Relaxed structures from a DFT study of an O vacancy in a stack of amorphous Al2O3 between TaN(001) electrodes with 4.8 more O per nm²

They can include metastable forms and reference structures, such as a clean host or a free molecule. Learned potentials proposed many of the starting structures, and made any amorphous part.

A periodic cell (Al74N65O122Ta65), relaxed in r2SCAN:
326
Lattice="11.2093 0 0 0 11.2093 0 0.498 0.6534 28.3626" pbc="T T T"
N 8.307 6.119 0.036
N 5.562 7.931 0.036
N 0.68 0.154 0.091
Ta 2.88 0.56 0.103
N 9.199 1.946 0.125
N 2.361 2.767 0.097
N 6.677 3.657 0.085
N 10.831 4.51 0.068
N 3.897 5.358 0.064
Ta 7.751 8.346 0.094
Ta 0.983 9.141 0.091
N 3.136 9.631 0.076
Ta 5.306 10.137 0.122
N 7.51 10.594 0.098
Ta 9.705 10.96 0.188
N 4.567 3.12 2.023
N 5.957 5.823 2.013
Ta 1.306 7.204 1.996
Ta 4.902 0.915 2.119
N 0.307 2.339 2.09
N 1.729 5.027 2.083
Ta 0.372 0.218 2.203
N 2.66 0.661 2.228
N 7.069 1.521 2.19
Ta 8.149 6.222 2.23
N 10.379 6.631 2.241
N 3.542 7.475 2.237
Ta 5.821 7.942 2.168
Ta 10.117 8.868 2.153
Ta 7.246 10.466 2.223
Ta 9.314 1.913 2.303
Ta 2.409 2.905 2.291
Ta 6.572 3.794 2.272
N 8.729 4.07 2.269
Ta 10.905 4.372 2.279
Ta 3.871 5.25 2.261
N 8.013 8.405 2.347
Ta 3.036 9.595 2.252
N 0.958 9.357 2.409
N 5.126 9.95 2.428
N 9.418 10.942 2.392
Ta 4.28 3.232 4.246
Ta 2.691 0.748 4.309
Ta 11.207 2.299 4.306
Ta 1.859 4.86 4.328
Ta 6.204 5.747 4.259
N 1.386 6.991 4.254
N 4.803 1.047 4.449
N 6.453 3.501 4.424
N 10.786 4.508 4.41
N 5.593 7.873 4.41
N 10.004 8.854 4.421
N 3.191 9.837 4.422
N 7.583 10.484 4.376
N 0.63 0.12 4.478
Ta 6.94 1.316 4.454
N 8.994 2.039 4.453
N 4.003 5.454 4.459
N 8.352 6.363 4.459
Ta 3.42 7.621 4.509
Ta 7.698 8.395 4.472
Ta 9.68 11.094 4.534
N 2.125 2.763 4.583
Ta 8.546 4.207 4.57
Ta 10.5 6.712 4.619
Ta 1.065 9.148 4.609
Ta 5.362 10.087 4.609
N 4.481 3.176 6.46
Ta 7.193 10.505 6.547
N 7.043 1.534 6.566
Ta 9.283 1.743 6.621
N 11.321 2.48 6.56
Ta 6.641 3.773 6.575
Ta 10.859 4.624 6.58
N 1.759 5.016 6.562
Ta 3.897 5.169 6.648
N 6.006 5.847 6.563
Ta 8.15 6.067 6.646
Ta 1.194 7.129 6.581
Ta 10.107 8.725 6.604
Ta 2.98 9.57 6.571
N 9.387 10.768 6.644
Ta 0.353 0.268 6.701
N 2.609 0.606 6.657
N 8.818 3.917 6.695
N 3.438 7.4 6.696
Ta 5.619 8.02 6.666
N 7.85 8.339 6.699
Ta 4.832 1.135 6.82
Ta 2.266 2.836 6.791
N 0.899 9.35 6.843
N 5.031 10.167 6.828
N 10.239 6.642 6.858
Ta 6.805 1.448 8.74
N 9.088 1.882 8.737
N 10.811 4.499 8.739
N 7.32 10.543 8.716
Ta 9.658 11.033 8.748
Ta 4.321 3.163 8.773
N 6.447 3.617 8.808
Ta 1.758 4.756 8.789
N 4.035 5.337 8.771
N 1.326 7.013 8.759
N 9.934 8.804 8.795
N 2.999 9.623 8.776
Ta 2.468 0.692 8.94
Ta 11.315 2.364 8.913
Ta 8.569 4.049 8.852
N 8.139 6.228 8.866
Ta 3.547 7.523 8.904
N 0.483 11.34 8.923
N 4.672 0.925 9
N 2.205 2.735 9.038
N 5.665 7.761 8.957
Ta 7.674 8.427 8.998
Ta 5.196 9.932 8.96
Ta 10.438 6.704 9.062
Ta 0.875 9.1 9.13
Ta 6.133 5.604 9.395
O 8.735 3.905 10.737
O 3.363 7.274 10.719
O 6.6 1.318 10.768
O 11.222 2.324 10.809
O 7.965 8.766 10.813
O 2.757 0.663 10.887
O 4.22 2.949 10.866
O 1.74 4.828 10.891
O 10.53 6.402 10.916
O 0.821 9.197 10.93
O 4.965 10.235 10.933
O 9.626 11.148 10.879
Al 4.682 1.069 10.979
O 6.136 5.308 11.189
Al 10.61 1.086 11.846
Al 2.853 3.682 11.762
Al 8.843 9.863 11.841
Al 0.629 5.827 11.912
Al 7.692 1.54 12.117
Al 9.553 3.893 12.261
Al 3.237 6.807 12.376
Al 4.245 9.658 12.448
O 9.332 2.13 12.615
Al 2.43 0.707 12.731
Al 6.658 4.571 12.743
O 1.482 7.202 12.706
Al 0.893 9.107 12.717
O 4.432 0.903 12.765
O 3.394 5.073 12.83
O 10.127 9.205 12.841
O 2.562 9.969 12.799
O 7.879 11.085 12.825
O 2.157 2.543 12.902
O 6.61 2.761 12.91
O 4.457 7.913 12.934
O 0.538 0.3 12.972
O 11.131 4.502 12.965
O 8.377 4.893 13.138
O 7.086 7.272 13.198
Al 5.418 1.864 13.888
Al 8.353 6.45 14
Al 5.909 8.266 13.96
O 5.138 9.932 14.053
O 5.68 4.927 14.175
Al 0.613 3.615 14.406
Al 3.907 4.562 14.478
O 9.954 7.091 14.47
Al 9.914 8.96 14.613
O 0.569 9.267 14.646
Al 7.931 11.003 14.612
O 7.974 9.179 14.744
O 2.656 0.436 14.778
O 4.24 2.774 14.805
Al 0.372 11.474 14.833
O 6.576 0.962 14.927
O 0.711 2.008 15.04
O 9.719 11.118 15.026
O 2.187 4.109 15.179
Al 3.874 10.411 15.239
Al 2.58 2.196 15.406
O 10.584 4.253 15.628
Al 5.97 5.949 15.601
O 3.891 6.025 15.59
O 7.745 6.109 15.588
O 5.652 7.754 15.637
Al 10.686 6.018 15.694
O 1.166 6.549 15.85
O 3.1 8.9 15.839
Al 1.435 8.337 15.893
Al 7.906 8.955 16.522
O 9.726 9.05 16.612
O 0.412 11.11 16.638
Al 6.286 0.7 16.681
Al 2.509 5.284 16.677
Al 4.175 7.716 16.657
O 7.703 10.755 16.718
O 4.697 11.055 16.721
Al 9.775 11.07 16.972
Al 9.765 3.508 17.102
O 2.505 1.935 17.188
O 8.129 4.063 17.183
O 9.83 6.385 17.166
O 9.764 1.747 17.347
O 6.038 5.428 17.286
O 3.905 4.214 17.401
Al 8.013 5.942 17.457
O 6.254 2.064 17.627
O 7.427 7.725 17.617
O 0.969 8.503 17.587
Al 1.482 0.638 17.773
Al 6.524 3.713 17.901
O 1.477 4.343 17.865
O 3.149 6.746 17.86
Al 10.518 7.848 17.867
O 4.787 8.825 18.057
Al 4.227 10.501 18.42
Al 2.909 3.253 18.498
Al 4.611 5.35 18.687
O 10.225 4.002 18.796
O 2.54 10.905 18.848
O 9.664 10.933 18.831
Al 1.915 7.623 18.869
Al 6.239 8.115 18.864
Al 10.07 1.488 19.096
O 0.631 1.323 19.218
O 0.429 6.641 19.181
Al 0.571 4.793 19.293
O 8.004 5.579 19.271
O 9.709 8.203 19.32
O 5.797 4.157 19.456
O 5.531 6.71 19.556
O 7.21 9.336 19.62
O 5.171 11.216 19.708
O 3.269 4.653 19.756
O 3.267 2.011 19.902
Al 8.976 9.684 20.009
Al 9.003 4.372 20.16
Al 1.971 0.876 20.306
O 2.236 8.436 20.308
O 9.22 2.337 20.405
Al 6.555 5.531 20.544
Al 10.617 7.346 20.659
Al 6.467 10.511 20.77
Al 4.549 1.291 21.053
O 8.182 10.966 21.071
O 9.912 5.697 21.211
Al 3.71 4.347 21.407
O 7.62 4.287 21.369
O 9.938 8.952 21.492
Al 8.733 1.262 21.718
O 4.991 5.533 21.732
Al 0.754 4.947 21.798
O 5.988 0.667 21.892
O 0.69 6.914 21.908
O 7.594 6.867 21.866
O 5.871 9.171 21.86
O 3.54 11.097 21.897
O 1.415 1.234 21.962
Al 1.892 8.211 22.001
O 4.354 2.826 22.126
O 10.191 0.544 22.48
O 2.421 4.936 22.544
O 1.134 9.784 22.55
Al 8.985 6.167 22.672
O 3.559 8.162 22.684
Al 10.57 10.002 22.71
O 11.184 3.581 22.765
Al 4.47 9.752 22.816
Al 6.838 8.058 22.875
O 7.761 2.07 22.963
Al 7.471 3.791 23.02
Al 4.377 6.605 22.98
Al 2.134 11.172 23.026
Al 11.27 1.852 23.084
Al 6.555 0.803 23.566
O 8.812 4.723 23.671
Al 4.595 3.083 23.906
O 5.817 7.054 23.884
O 9.837 7.167 23.882
O 6.057 4.145 23.988
O 7.831 8.837 24.066
O 5.644 10.36 24.081
O 3.215 10.313 24.32
O 1.13 0.811 24.435
O 3.924 5.654 24.4
O 1.617 7.745 24.444
O 5.182 1.539 24.459
O 10.086 2.289 24.504
O 2.897 3.169 24.533
Al 10.292 4.063 24.456
Al 2.318 4.918 24.489
O 0.498 5.207 24.539
O 10.398 9.77 24.467
O 7.847 11.435 24.688
Al 11.366 6.906 24.792
Al 5.589 5.562 25.093
Al 9.272 8.431 25.105
Al 2.524 8.902 25.337
Al 7.043 9.945 25.299
Al 4.546 11.305 25.344
Al 8.963 1.342 25.468
Al 2.098 1.982 25.532
Al 11.358 10.795 25.527
O 9.602 4.52 26.17
O 3.313 1.019 26.348
O 5.033 4.171 26.318
O 2.274 5.339 26.306
O 6.573 6.338 26.343
O 10.562 7.55 26.252
O 3.857 8.354 26.315
O 1.405 9.899 26.337
O 0.883 2.795 26.436
O 8.228 9.126 26.428
O 10.166 11.658 26.447
O 7.829 2.223 26.457
O 5.791 10.667 26.463
Ta 9.344 4.632 27.937
Ta 4.946 3.88 28.108
Ta 2.278 5.534 28.084
N 1.801 7.621 28.114
N 5.424 1.761 28.224
Ta 6.726 6.517 28.172
Ta 3.883 8.157 28.204
Ta 7.46 2.123 28.272
Ta 0.593 2.971 28.288
Ta 10.91 7.466 28.31
N 10.435 9.491 28.343

A periodic cell (Al74N65O122Ta65), relaxed in HSE06:
326
Lattice="11.2093 0 0 0 11.2093 0 0.498 0.6534 28.3626" pbc="T T T"
Ta 10.225 6.816 0.01
N 9.988 8.921 0.006
N 0.671 0.162 0.093
Ta 2.843 0.617 0.138
N 9.142 1.939 0.133
N 2.332 2.771 0.126
N 6.614 3.667 0.129
N 10.788 4.531 0.097
N 3.88 5.341 0.081
N 5.642 7.948 0.131
Ta 7.867 8.307 0.1
Ta 1.012 9.123 0.132
Ta 5.267 10.226 0.144
N 3.128 9.666 0.162
N 7.419 10.566 0.223
Ta 9.697 11.026 0.236
Ta 1.281 7.222 2.048
Ta 4.895 0.944 2.118
N 0.273 2.341 2.131
N 4.545 3.177 2.13
N 1.648 5.02 2.054
N 5.952 5.795 2.061
Ta 0.344 0.249 2.199
N 7.052 1.595 2.21
Ta 8.177 6.267 2.184
N 3.553 7.433 2.166
Ta 10.063 8.798 2.184
N 2.656 0.635 2.277
Ta 9.269 1.908 2.335
Ta 2.384 2.912 2.325
Ta 6.584 3.822 2.314
N 8.707 4.082 2.286
Ta 10.859 4.356 2.29
Ta 3.783 5.251 2.256
N 10.377 6.612 2.297
Ta 5.825 7.875 2.259
N 7.924 8.512 2.268
Ta 2.989 9.503 2.34
N 5.134 9.93 2.326
N 0.887 9.385 2.394
Ta 7.223 10.604 2.371
N 9.433 10.9 2.404
Ta 11.152 2.296 4.328
Ta 1.881 4.915 4.255
Ta 6.184 5.737 4.287
N 1.313 6.997 4.295
N 0.609 0.143 4.445
Ta 2.696 0.799 4.393
N 4.824 1.017 4.433
Ta 6.948 1.326 4.446
Ta 4.239 3.137 4.387
Ta 3.397 7.59 4.38
Ta 7.711 8.368 4.37
N 10.008 8.845 4.42
N 3.194 9.832 4.446
N 8.97 2.044 4.466
N 2.025 2.82 4.52
N 6.448 3.503 4.46
N 10.806 4.515 4.456
N 4.017 5.392 4.467
N 8.309 6.34 4.459
N 5.575 7.895 4.516
Ta 5.397 10.096 4.475
N 7.612 10.463 4.471
Ta 9.656 11.092 4.534
Ta 8.531 4.207 4.597
Ta 1.043 9.166 4.596
Ta 10.434 6.697 4.679
N 4.473 3.076 6.547
N 1.805 5.083 6.476
Ta 2.89 9.566 6.534
N 7.063 1.546 6.566
Ta 9.261 1.731 6.601
N 11.32 2.405 6.591
Ta 6.614 3.771 6.622
N 5.997 5.833 6.611
Ta 1.18 7.16 6.581
N 3.439 7.449 6.613
Ta 10.046 8.633 6.607
Ta 7.2 10.526 6.559
N 9.408 10.741 6.635
Ta 0.343 0.24 6.665
N 2.613 0.622 6.65
Ta 2.234 2.921 6.684
N 8.832 3.919 6.697
Ta 11.009 4.485 6.701
Ta 3.88 5.162 6.69
Ta 8.151 6.049 6.693
N 7.828 8.331 6.703
N 5.031 10.058 6.678
Ta 4.913 0.98 6.76
Ta 5.627 7.988 6.818
N 0.834 9.336 6.849
N 10.276 6.5 6.874
Ta 6.779 1.402 8.72
N 9.083 1.85 8.723
Ta 1.729 4.792 8.722
N 2.975 9.605 8.719
N 7.325 10.523 8.703
Ta 9.686 11.037 8.721
Ta 4.42 3.204 8.755
N 6.465 3.58 8.839
Ta 8.517 3.974 8.807
N 10.748 4.419 8.801
N 4.001 5.348 8.823
N 1.369 6.995 8.766
N 9.918 8.789 8.789
Ta 2.443 0.677 8.898
N 4.65 0.916 8.924
Ta 11.29 2.316 8.925
N 2.218 2.721 8.871
N 8.125 6.168 8.89
Ta 3.6 7.527 8.881
Ta 5.181 9.88 8.88
N 0.483 11.316 8.891
Ta 10.445 6.675 9.007
Ta 7.657 8.413 8.995
N 5.689 7.738 9.109
Ta 0.847 9.024 9.101
Ta 6.085 5.627 9.368
O 6.555 1.328 10.732
O 11.245 2.331 10.813
O 4.196 2.932 10.8
O 3.385 7.444 10.75
O 7.975 8.784 10.827
O 9.713 11.175 10.839
O 2.728 0.681 10.857
Al 4.685 0.999 10.935
O 8.508 3.501 10.866
O 1.782 4.856 10.873
O 10.483 6.315 10.893
O 0.815 9.177 10.907
O 4.924 10.243 10.912
O 6.137 5.335 11.169
Al 2.891 3.718 11.692
Al 0.634 5.839 11.836
Al 8.865 9.927 11.766
Al 10.641 1.091 11.863
Al 7.807 1.84 11.874
Al 9.6 3.874 12.22
Al 3.253 6.786 12.323
Al 4.206 9.527 12.346
Al 2.464 0.696 12.699
O 4.384 0.989 12.734
O 9.46 2.143 12.727
Al 6.713 4.635 12.705
O 1.492 7.179 12.686
Al 0.906 9.072 12.674
O 7.941 11.225 12.668
O 3.477 5.06 12.806
O 10.133 9.239 12.82
O 2.569 9.951 12.807
O 2.096 2.635 12.876
O 6.638 2.827 12.871
O 11.178 4.522 12.934
O 0.588 0.337 12.994
O 4.47 7.85 13.001
O 8.451 4.917 13.105
O 7.044 7.135 13.325
Al 5.475 1.874 13.808
Al 5.955 8.315 13.937
Al 8.417 6.41 14.034
O 5.126 9.936 13.963
Al 0.894 3.474 14.078
O 5.771 4.917 14.212
Al 4.01 4.554 14.445
Al 7.963 11.064 14.4
O 9.989 7.099 14.508
Al 9.925 8.993 14.567
O 0.584 9.234 14.644
O 7.906 9.237 14.613
O 2.685 0.448 14.797
O 4.302 2.76 14.798
Al 0.388 11.516 14.835
O 6.614 0.949 14.87
O 9.709 11.109 14.994
O 0.792 2.036 15.056
O 2.291 4.114 15.13
Al 3.89 10.398 15.165
Al 2.658 2.191 15.465
O 10.537 4.228 15.646
Al 10.802 5.946 15.593
Al 6.041 6.02 15.569
O 4.007 6.078 15.608
O 7.848 6.165 15.677
O 5.796 7.883 15.708
O 1.275 6.517 15.771
Al 1.489 8.301 15.848
O 3.146 8.891 15.857
Al 7.719 8.886 16.379
O 9.623 9.026 16.497
Al 6.307 0.667 16.605
Al 2.586 5.3 16.591
O 0.369 11.113 16.638
Al 4.251 7.755 16.698
O 7.661 10.682 16.747
O 4.714 11.028 16.67
Al 9.662 11.054 16.92
Al 9.627 3.413 16.959
O 2.483 1.964 17.241
O 8.034 4.045 17.183
O 9.658 1.695 17.309
O 6.038 5.49 17.276
O 10.193 6.299 17.281
O 3.913 4.231 17.436
O 6.19 2.041 17.544
Al 7.916 5.886 17.529
O 0.96 8.401 17.561
O 7.55 7.718 17.68
Al 10.428 8.028 17.723
Al 1.473 0.617 17.768
Al 6.384 3.692 17.829
O 1.47 4.463 17.754
O 3.208 6.802 17.932
O 4.864 8.847 18.097
Al 11.277 5.224 18.387
Al 4.276 10.543 18.384
Al 2.836 3.305 18.518
O 10.19 3.915 18.705
Al 4.565 5.386 18.741
O 2.561 10.871 18.819
O 9.653 10.918 18.788
Al 1.9 7.608 18.92
Al 6.314 8.116 18.9
Al 10.056 1.464 19.054
O 0.617 1.29 19.214
O 8.1 5.546 19.316
O 9.92 8.272 19.313
O 5.784 4.182 19.42
O 0.604 6.483 19.419
O 5.581 6.712 19.573
O 7.273 9.307 19.686
O 5.184 11.216 19.717
O 3.191 4.629 19.777
O 3.226 2.004 19.924
Al 9.02 9.708 20.015
Al 9.05 4.274 20.224
Al 1.954 0.848 20.324
O 9.251 2.334 20.393
O 1.644 8.457 20.445
Al 6.583 5.495 20.537
Al 11.08 7.743 20.622
Al 6.484 10.51 20.79
O 8.191 11.014 21.04
Al 4.52 1.276 21.082
O 10.121 5.333 21.344
Al 3.645 4.33 21.429
O 7.608 4.261 21.381
O 10.023 9.069 21.468
Al 8.729 1.29 21.733
O 4.951 5.51 21.698
O 7.671 6.847 21.848
O 5.961 0.644 21.913
O 5.896 9.155 21.877
O 3.517 11.077 21.897
O 1.391 1.201 21.976
O 0.581 6.95 22.109
O 4.31 2.822 22.152
Al 0.548 5.12 22.326
Al 1.805 8.203 22.383
O 10.157 0.567 22.515
O 2.32 4.933 22.478
Al 9.067 6.124 22.617
O 3.572 8.152 22.607
O 1.101 9.829 22.682
O 11.21 3.488 22.829
Al 4.491 9.757 22.824
Al 10.542 10.06 22.776
Al 6.879 8.021 22.878
O 7.722 2.079 22.952
Al 4.406 6.596 22.959
Al 7.453 3.802 23.053
Al 2.139 11.193 23.072
Al 11.261 1.801 23.172
Al 6.536 0.803 23.587
O 8.812 4.716 23.683
Al 4.574 3.088 23.942
O 5.833 7.02 23.86
O 9.811 7.176 23.873
O 6.029 4.152 24.007
O 7.812 8.841 24.083
O 5.634 10.364 24.097
O 0.475 5.276 24.336
O 3.22 10.307 24.33
O 3.894 5.657 24.366
O 1.619 7.827 24.355
O 1.116 0.823 24.475
O 5.154 1.537 24.462
O 10.027 2.26 24.543
Al 10.235 4.016 24.534
O 10.363 9.783 24.51
O 2.871 3.182 24.565
Al 2.322 4.912 24.609
O 7.821 11.444 24.704
Al 11.345 6.969 24.791
Al 9.242 8.427 25.127
Al 5.548 5.544 25.156
Al 7.026 9.952 25.328
Al 2.525 8.935 25.39
Al 4.534 11.317 25.375
Al 8.916 1.335 25.538
Al 2.068 2.002 25.597
Al 11.324 10.79 25.595
O 9.641 4.524 26.183
O 10.55 7.575 26.235
O 4.97 4.164 26.344
O 2.154 5.441 26.321
O 3.29 1.018 26.363
O 0.851 2.849 26.449
O 6.495 6.354 26.392
O 3.832 8.355 26.353
O 8.224 9.146 26.442
O 1.391 9.893 26.351
O 7.788 2.215 26.507
O 5.767 10.665 26.482
O 10.132 11.665 26.484
Ta 9.365 4.599 27.964
Ta 4.919 3.815 28.143
Ta 2.271 5.663 28.146
N 5.377 1.757 28.186
Ta 6.714 6.523 28.231
N 1.726 7.643 28.201
Ta 7.409 2.128 28.337
Ta 0.539 2.975 28.331
N 8.752 6.726 28.299
Ta 3.867 8.17 28.258

A periodic cell (Al74N65O122Ta65, net moment 1 μB), relaxed in HSE06:
326
Lattice="11.2093 0 0 0 11.2093 0 0.498 0.6534 28.3626" pbc="T T T"
N 9.958 8.83 0.047
N 0.685 0.152 0.076
Ta 2.861 0.617 0.115
N 9.147 2.007 0.142
N 2.339 2.78 0.111
N 6.571 3.662 0.131
N 10.853 4.51 0.086
N 3.915 5.329 0.07
N 5.639 7.961 0.114
Ta 7.848 8.285 0.059
Ta 1 9.122 0.149
N 3.147 9.65 0.13
Ta 5.256 10.224 0.112
N 7.43 10.54 0.197
Ta 9.688 11.072 0.218
Ta 8.295 6.233 2.001
Ta 4.877 0.955 2.092
N 0.268 2.352 2.113
N 4.553 3.17 2.134
N 1.686 5.013 2.057
N 6.029 5.883 2.117
Ta 1.27 7.23 2.072
Ta 0.363 0.236 2.189
N 7.038 1.529 2.211
N 8.719 4.044 2.238
N 3.537 7.421 2.152
Ta 10.125 8.837 2.181
N 2.655 0.631 2.26
Ta 9.263 1.875 2.298
Ta 2.395 2.9 2.314
Ta 6.584 3.832 2.324
Ta 10.861 4.369 2.272
Ta 3.834 5.258 2.257
N 10.417 6.638 2.258
Ta 5.794 7.989 2.269
N 7.966 8.409 2.276
Ta 2.99 9.495 2.295
N 5.112 10.009 2.325
Ta 7.263 10.505 2.344
N 0.921 9.384 2.422
N 9.437 10.888 2.404
Ta 11.159 2.284 4.311
Ta 1.927 4.918 4.259
Ta 6.181 5.728 4.314
N 8.298 6.351 4.324
N 1.33 6.989 4.304
N 0.633 0.142 4.44
Ta 2.721 0.798 4.375
N 4.861 1.024 4.423
Ta 6.999 1.318 4.442
Ta 4.243 3.12 4.39
N 6.447 3.489 4.439
N 10.824 4.518 4.428
Ta 3.421 7.594 4.379
Ta 7.679 8.377 4.412
N 10.011 8.857 4.417
N 3.206 9.832 4.432
N 8.992 2.057 4.455
N 2.024 2.814 4.504
Ta 8.541 4.23 4.546
N 4.039 5.393 4.468
N 5.569 7.895 4.523
Ta 5.4 10.109 4.494
N 7.63 10.467 4.453
Ta 9.677 11.104 4.536
Ta 10.426 6.707 4.639
Ta 1.061 9.17 4.612
N 4.478 3.086 6.549
N 1.825 5.104 6.468
Ta 2.898 9.579 6.542
Ta 0.349 0.245 6.646
N 2.632 0.631 6.642
N 7.07 1.567 6.569
Ta 9.254 1.746 6.607
N 0.121 2.399 6.593
Ta 6.618 3.804 6.558
Ta 11.032 4.495 6.649
N 6.016 5.857 6.619
Ta 8.187 6.107 6.613
Ta 1.206 7.183 6.563
N 3.457 7.46 6.618
Ta 10.064 8.645 6.589
Ta 7.22 10.525 6.555
N 9.421 10.749 6.633
Ta 2.236 2.935 6.668
N 8.826 3.944 6.657
Ta 3.904 5.172 6.693
N 7.849 8.357 6.697
N 5.038 10.079 6.686
Ta 4.933 1.002 6.772
Ta 5.639 8.007 6.815
N 0.836 9.347 6.847
N 10.319 6.509 6.85
Ta 6.798 1.436 8.732
N 9.098 1.895 8.738
Ta 1.747 4.795 8.709
N 1.371 7.017 8.736
N 2.989 9.619 8.725
N 7.344 10.544 8.705
Ta 9.678 11.067 8.72
N 2.233 2.717 8.84
Ta 4.462 3.21 8.76
N 6.545 3.634 8.79
Ta 8.62 4.058 8.833
N 10.795 4.445 8.752
N 4.032 5.355 8.815
N 8.14 6.199 8.826
N 9.933 8.8 8.772
Ta 2.462 0.679 8.905
N 4.668 0.931 8.931
Ta 11.294 2.331 8.949
Ta 3.606 7.53 8.889
Ta 5.202 9.901 8.89
N 0.487 11.344 8.871
Ta 10.449 6.699 9.015
Ta 7.68 8.423 8.986
N 5.699 7.754 9.109
Ta 0.861 9.046 9.099
Ta 6.088 5.648 9.375
O 8.768 3.944 10.715
O 3.358 7.357 10.719
O 2.728 0.698 10.842
O 6.586 1.329 10.753
O 11.274 2.288 10.804
O 4.191 2.948 10.794
O 7.994 8.774 10.814
Al 4.672 1.023 10.943
O 1.767 4.838 10.858
O 10.542 6.392 10.87
O 0.823 9.199 10.897
O 4.931 10.269 10.912
O 9.675 11.157 10.852
O 6.14 5.317 11.162
Al 2.864 3.711 11.728
Al 8.883 9.879 11.8
Al 10.611 1.083 11.866
Al 0.643 5.83 11.855
Al 7.682 1.581 12.099
Al 9.56 3.926 12.25
Al 3.239 6.801 12.338
Al 4.217 9.614 12.389
O 9.334 2.162 12.573
Al 2.423 0.749 12.72
O 4.383 0.984 12.738
Al 6.668 4.658 12.745
O 1.487 7.196 12.681
Al 0.906 9.1 12.681
O 3.439 5.074 12.824
O 10.165 9.221 12.821
O 2.556 9.993 12.781
O 7.927 11.119 12.779
O 2.1 2.619 12.891
O 6.599 2.82 12.867
O 11.152 4.512 12.925
O 4.45 7.896 12.944
O 0.554 0.355 13.002
O 8.4 4.905 13.151
O 7.024 7.139 13.236
Al 5.414 1.909 13.848
Al 5.923 8.279 13.922
Al 8.389 6.455 14.016
O 5.131 9.94 13.983
O 5.708 4.906 14.222
Al 0.737 3.578 14.291
Al 3.938 4.561 14.487
O 9.98 7.111 14.482
Al 9.938 9.004 14.588
O 7.951 9.168 14.623
Al 7.948 11.007 14.559
O 0.594 9.288 14.657
O 2.64 0.437 14.804
O 6.614 1.005 14.841
O 4.242 2.76 14.835
Al 0.454 11.484 14.894
O 9.745 11.094 14.998
O 0.769 2.032 15.084
O 2.243 4.133 15.18
Al 3.879 10.409 15.195
Al 2.599 2.18 15.52
O 10.624 4.246 15.577
Al 6.014 5.986 15.598
O 3.962 6.075 15.615
O 7.791 6.161 15.62
Al 10.746 6.004 15.669
O 5.755 7.829 15.655
O 1.227 6.545 15.802
O 3.137 8.882 15.806
Al 1.467 8.333 15.877
Al 7.778 8.893 16.392
O 9.638 9.06 16.532
Al 6.315 0.733 16.584
Al 2.534 5.343 16.64
O 7.671 10.727 16.605
O 4.777 11.049 16.625
Al 4.226 7.747 16.657
O 0.381 11.183 16.725
Al 9.748 11.078 16.923
Al 9.763 3.491 17.012
O 8.141 4.08 17.159
O 9.908 6.354 17.183
O 9.674 1.75 17.292
O 2.497 1.921 17.305
O 6.064 5.46 17.29
O 3.896 4.263 17.42
Al 8.062 5.925 17.478
O 0.868 8.427 17.539
O 6.271 2.082 17.558
O 7.551 7.725 17.66
Al 10.375 7.947 17.75
O 1.474 4.388 17.774
Al 6.525 3.726 17.867
O 3.147 6.851 17.894
Al 1.516 0.562 17.978
O 4.925 8.81 18.011
Al 4.277 10.469 18.296
O 2.583 10.503 18.415
Al 2.866 3.296 18.494
Al 4.615 5.375 18.699
O 10.223 3.932 18.769
O 9.591 10.955 18.783
Al 1.867 7.727 18.863
Al 6.321 8.104 18.87
Al 9.981 1.491 19.032
Al 0.488 4.84 19.091
O 0.529 1.398 19.338
O 8.066 5.517 19.304
O 0.541 6.556 19.314
O 9.864 8.291 19.328
O 5.792 4.162 19.429
O 5.58 6.713 19.57
O 7.228 9.36 19.638
O 5.056 11.196 19.707
O 3.225 4.708 19.759
O 2.979 2.12 20.022
Al 8.987 9.728 20.013
Al 9.008 4.255 20.202
O 9.142 2.321 20.372
Al 6.582 5.496 20.521
O 1.619 8.447 20.458
Al 11.06 7.774 20.597
Al 1.33 2.151 20.775
Al 6.428 10.536 20.767
Al 4.322 1.152 21.08
O 8.16 10.987 21.088
Al 3.682 4.334 21.397
O 7.597 4.278 21.403
O 10.079 5.255 21.358
O 10.028 9.094 21.472
Al 8.711 1.275 21.735
O 4.985 5.487 21.712
O 7.691 6.847 21.828
O 5.924 0.695 21.855
O 5.915 9.139 21.873
O 11.544 3.191 22.045
O 4.231 2.793 22.142
Al 0.573 5.014 22.124
O 0.561 6.882 22.06
O 3.598 10.974 22.055
O 1.47 1.144 22.185
Al 1.804 8.144 22.318
O 2.356 4.956 22.515
O 10.158 0.593 22.561
Al 9.051 6.073 22.601
O 3.566 8.099 22.611
O 1.103 9.738 22.763
Al 10.561 10.068 22.78
Al 6.894 8.003 22.859
Al 4.518 9.671 22.853
O 7.728 2.072 22.973
Al 7.41 3.784 23.046
Al 4.404 6.561 22.96
Al 2.181 11.072 23.104
Al 11.307 1.807 23.203
Al 6.502 0.787 23.533
O 8.757 4.703 23.726
O 5.841 6.998 23.846
Al 4.526 3.037 23.906
O 9.8 7.122 23.857
O 5.986 4.104 24.003
O 7.821 8.813 24.08
O 5.652 10.343 24.094
O 11.563 5.071 24.216
O 5.13 1.503 24.449
O 3.893 5.643 24.385
O 1.632 7.676 24.353
O 3.221 10.217 24.424
O 10.113 2.44 24.47
Al 2.306 4.895 24.52
O 10.353 9.756 24.515
O 1.087 0.771 24.567
O 2.828 3.157 24.563
Al 11.338 6.851 24.715
O 7.835 11.456 24.656
Al 10.03 4.167 24.843
Al 5.538 5.514 25.131
Al 9.259 8.389 25.101
Al 7.06 9.962 25.293
Al 8.959 1.362 25.436
Al 2.483 8.839 25.389
Al 4.523 11.279 25.363
Al 2.044 1.972 25.611
Al 11.325 10.744 25.61
O 10.586 7.489 26.191
O 4.959 4.146 26.342
O 2.082 5.456 26.259
O 3.297 1.017 26.37
O 9.494 4.639 26.392
O 6.445 6.344 26.38
O 3.81 8.275 26.359
O 8.255 9.156 26.418
O 1.359 9.799 26.37
O 10.133 11.691 26.44
O 7.852 2.203 26.477
O 0.83 2.85 26.456
O 5.784 10.657 26.467
Ta 4.913 3.815 28.129
Ta 2.281 5.663 28.081
N 8.681 6.854 28.079
N 5.419 1.771 28.174
Ta 9.232 4.816 28.238
Ta 6.666 6.504 28.21
Ta 3.928 8.145 28.229
Ta 7.483 2.1 28.3
Ta 0.518 2.89 28.325
Ta 10.713 7.32 28.301
N 1.758 7.646 28.271
